Crystal record: LaZr2Pb (Cmcm)

LaZr2Pb was modelled from LaZr2Sn (Cmcm; itself a constructed crystal) by replacing Sn by Pb.

Method
Structure relaxed by r2SCAN in our DFT code. Relaxed separately: the hybrid HSE06 (our DFT code) and PBEsol (our DFT code).

Computing times, on virtual CPUs of a shared Intel Xeon server
Method | k-points | One run
r2SCAN (our DFT code) | 9×8×8 | 3.2 min on 2 CPUs
PBEsol (our DFT code) | 9×8×8 | 5.6 min on 1 CPU
r2SCAN+SOC (our DFT code) | 9×8×8 | 4.5 min on 4 CPUs
HSE06 (our DFT code) | 7×7×7 | 2.1 min on 12 CPUs
One run is the wall time to compute the 8-atom cell from scratch, at fixed geometry with those k-points, plus any analysis of its bands, orbitals and charges, which differs between methods.

HSE06 tends to make a metal's bands too wide and its moments too large, so a GGA is often nearer to measurement. The density of states is a broadened average over interpolated bands, and can be 20% or more from the value at the Fermi level itself.

Structure
The crystal is orthorhombic (Cmcm). Its primitive cell in POSCAR format:
LaZr2Pb
1.0
0 0 -4.5483
-4.532 0 0
-2.266 11.1338 0
Zr Pb La
4 2 2
Direct
0.75 0.4518 0.0964
0.25 0.5482 0.9036
0.75 0.0488 0.9024
0.25 0.9512 0.0976
0.75 0.6532 0.6936
0.25 0.3468 0.3064
0.75 0.8111 0.3778
0.25 0.1889 0.6222

Properties
Formation energy (eV/atom): r2SCAN gives −0.438, HSE06 gives −0.452, PBEsol gives −0.335
Volume per atom (Å³): r2SCAN gives 28.69, HSE06 gives 28.58, PBEsol gives 27.32
Bulk modulus (GPa): r2SCAN gives 66, PBEsol gives 64
Density of states at E_F (states/eV per atom): r2SCAN gives 0.83, HSE06 gives 0.60, PBEsol gives 1.14
Shear modulus (GPa): r2SCAN gives 32, PBEsol gives 23
Debye temperature from elasticity (K): r2SCAN gives 222, PBEsol gives 189

It has no band gap in r2SCAN, and the states at the Fermi level are mainly La d and Zr d. It has none in HSE06 either. GAM in the program VASP disagrees on the formation energy, giving −0.128 eV/atom.

Stability
At 0 K, the machine-learned potential MACE-MPA-0 finds no imaginary vibration in a supercell of 32 atoms.